Relaxed crystal structures

Na3Cu2As2 (Pm), relaxed in r2SCAN:
{"group": "Pm", "cell": {"a": 5.618, "b": 4.999, "c": 5.936, "beta": 99.74}, "sites": [["Na", "1a", 0.82, 0, 0.471], ["Na", "1a", 0.5322, 0, 0.9012], ["Na", "1b", 0.2651, 0.5, 0.5373], ["Cu", "2c", 0.0476, 0.2512, 0.0284], ["As", "1a", 0.2875, 0, 0.2998], ["As", "1b", 0.7972, 0.5, 0.7625]]}

Na2CaCu2As2 (Pm), relaxed in r2SCAN:
{"group": "Pm", "cell": {"a": 5.508, "b": 5.208, "c": 5.822, "beta": 100.43}, "sites": [["Na", "1a", 0.82, 0, 0.471], ["Na", "1a", 0.55, 0, 0.9087], ["Ca", "1b", 0.2665, 0.5, 0.5104], ["Cu", "2c", 0.0496, 0.2531, 0.0118], ["As", "1a", 0.2849, 0, 0.2946], ["As", "1b", 0.8035, 0.5, 0.733]]}

Na4CuAuAs2 (C2/m), relaxed in r2SCAN:
{"group": "C2/m", "cell": {"a": 7.168, "b": 8.799, "c": 5.432, "beta": 91.37}, "sites": [["Na", "8j", 0.6483, 0.1765, 0.2534], ["Cu", "2a", 0, 0, 0], ["Au", "2c", 0, 0, 0.5], ["As", "4i", 0.2791, 0, 0.2313]]}

Na4CuAgAs2 (C2/m), relaxed in r2SCAN:
{"group": "C2/m", "cell": {"a": 7.287, "b": 8.795, "c": 5.414, "beta": 92.4}, "sites": [["Na", "8j", 0.6441, 0.1756, 0.2491], ["Cu", "2a", 0, 0, 0], ["Ag", "2c", 0, 0, 0.5], ["As", "4i", 0.2764, 0, 0.2329]]}

Na2BaCu2As2 (Pm), relaxed in r2SCAN:
{"group": "Pm", "cell": {"a": 7.104, "b": 4.992, "c": 5.201, "beta": 92.67}, "sites": [["Na", "1a", 0.81, 0, 0.46], ["Na", "1a", 0.5284, 0, 0.9585], ["Ba", "1b", 0.2184, 0.5, 0.5448], ["Cu", "2c", -0.0912, 0.2555, -0.0423], ["As", "1a", 0.1547, 0, 0.1263], ["As", "1b", 0.6791, 0.5, 0.7259]]}

KNaCuAs (Amm2), relaxed in r2SCAN:
{"group": "Amm2", "cell": {"a": 5.406, "b": 9.487, "c": 7.771}, "sites": [["Na", "4d", 0, 0.1699, 0.635], ["K", "4e", 0.5, 0.1716, 0.3252], ["Cu", "4c", 0.2551, 0, -0.0547], ["As", "2a", 0, 0, 0.1837], ["As", "2b", 0.5, 0, 0.6967]]}

KNaCuAs (Pmmn), relaxed in r2SCAN:
{"group": "Pmmn", "origin": 2, "cell": {"a": 5.576, "b": 9.509, "c": 7.351}, "sites": [["Na", "4e", 0.25, 0.4146, 0.4099], ["K", "4e", 0.25, 0.5734, 0.8777], ["Cu", "4f", 0.0038, 0.25, 0.7705], ["As", "2a", 0.25, 0.25, 1.0284], ["As", "2b", 0.25, 0.75, 0.4781]]}

K3NaCu2As2 (Pmm2), relaxed in r2SCAN:
{"group": "Pmm2", "cell": {"a": 5.684, "b": 9.805, "c": 7.514}, "sites": [["Na", "2g", 0, 0.1626, 0.65], ["K", "2g", 0, 0.3284, 0.1345], ["K", "2h", 0.5, 0.1723, 0.3563], ["K", "2h", 0.5, 0.3315, 0.8409], ["Cu", "2e", 0.2483, 0, -0.0043], ["Cu", "2f", 0.2533, 0.5, 0.4825], ["As", "1a", 0, 0, 0.2445], ["As", "1c", 0.5, 0, 0.7502], ["As", "1b", 0, 0.5, 0.7223], ["As", "1d", 0.5, 0.5, 0.2369]]}

KNaCuAs (Pmma), relaxed in r2SCAN:
{"group": "Pmma", "cell": {"a": 5.546, "b": 9.508, "c": 7.409}, "sites": [["Na", "4k", 0.25, 0.1693, 0.6393], ["K", "4k", 0.25, 0.328, 0.1444], ["Cu", "2a", 0, 0, 0], ["Cu", "2d", 0, 0.5, 0.5], ["As", "2e", 0.25, 0, 0.2584], ["As", "2f", 0.25, 0.5, 0.7462]]}

KNaCuAs (Pmma), relaxed in PBEsol:
{"group": "Pmma", "cell": {"a": 5.502, "b": 9.476, "c": 7.344}, "sites": [["Na", "4k", 0.25, 0.1697, 0.6402], ["K", "4k", 0.25, 0.3269, 0.1459], ["Cu", "2a", 0, 0, 0], ["Cu", "2d", 0, 0.5, 0.5], ["As", "2e", 0.25, 0, 0.2598], ["As", "2f", 0.25, 0.5, 0.7489]]}
